Relaxed surfaces of TmIr2 (Fd-3m)

Miller indices refer to the conventional cell with roughly a = 7.5 Å. A slab's termination, or an adsorbate's site, needn't be the most stable one. Unless it was free, the lattice is the bulk crystal's, which may come from another functional.

A (111) slab (16 Ir and 8 Tm atoms), relaxed in RPBE:
24
Lattice="5.3553 0 0 0 9.2757 0 0 0 24.0452" pbc="T T F"
Ir 4.016 2.259 7.742
Tm 1.339 3.586 8.275
Tm 4.016 8.681 8.411
Ir 4.016 3.897 9.795
Ir 0.023 6.213 9.817
Ir 2.655 6.213 9.817
Ir 1.339 8.49 9.889
Ir 2.688 1.55 9.965
Ir 5.345 1.55 9.965
Tm 1.339 3.862 11.483
Tm 4.016 8.511 11.586
Ir 4.016 5.48 11.961
Ir 1.339 0.704 12.084
Tm 1.339 6.949 12.459
Tm 4.016 2.322 12.562
Ir 0.011 4.634 14.08
Ir 2.667 4.634 14.08
Ir 1.339 2.287 14.25
Ir 4.016 6.969 14.156
Ir 2.7 9.247 14.229
Ir 5.333 9.247 14.229
Tm 1.339 6.778 15.635
Tm 4.016 2.598 15.771
Ir 1.339 3.925 16.303

A (111) slab with CO added as an adsorbate (1 C, 16 Ir, 1 O and 8 Tm atoms), relaxed in RPBE with the first 15 atoms held:
26
Lattice="5.3553 0 0 0 9.2757 0 0 0 24.0452" pbc="T T F"
Ir 4.016 2.259 6.492
Tm 1.339 3.586 7.025
Tm 4.016 8.681 7.161
Ir 4.016 3.897 8.545
Ir 0.023 6.213 8.567
Ir 2.655 6.213 8.567
Ir 1.339 8.49 8.639
Ir 2.688 1.55 8.715
Ir 5.345 1.55 8.715
Tm 1.339 3.862 10.233
Tm 4.016 8.511 10.336
Ir 4.016 5.48 10.711
Ir 1.339 0.704 10.834
Tm 1.339 6.949 11.209
Tm 4.016 2.322 11.312
Ir 0.024 4.643 12.81
Ir 2.654 4.642 12.81
Ir 4.016 6.965 12.917
Ir 2.713 9.272 12.968
Ir 5.318 9.273 12.967
Ir 1.338 2.269 13.09
Tm 1.338 6.893 14.437
Tm 4.015 2.603 14.552
Ir 1.337 3.92 15.105
C 1.337 5.208 16.402
O 1.337 6.363 16.819

A (111) slab with CO added as an adsorbate (1 C, 16 Ir, 1 O and 8 Tm atoms), relaxed in RPBE with the first 15 atoms held:
26
Lattice="5.3553 0 0 0 9.2757 0 0 0 24.0452" pbc="T T F"
Ir 4.016 2.259 6.492
Tm 1.339 3.586 7.025
Tm 4.016 8.681 7.161
Ir 4.016 3.897 8.545
Ir 0.023 6.213 8.567
Ir 2.655 6.213 8.567
Ir 1.339 8.49 8.639
Ir 2.688 1.55 8.715
Ir 5.345 1.55 8.715
Tm 1.339 3.862 10.233
Tm 4.016 8.511 10.336
Ir 4.016 5.48 10.711
Ir 1.339 0.704 10.834
Tm 1.339 6.949 11.209
Tm 4.016 2.322 11.312
Ir 0.013 4.633 12.818
Ir 2.665 4.633 12.818
Ir 4.016 6.976 12.908
Ir 1.339 2.304 12.964
Ir 2.697 9.252 12.982
Ir 5.336 9.252 12.982
Tm 1.339 6.721 14.422
Tm 4.016 2.666 14.566
Ir 1.339 3.931 15.138
C 1.338 4.082 16.984
O 1.338 4.179 18.158
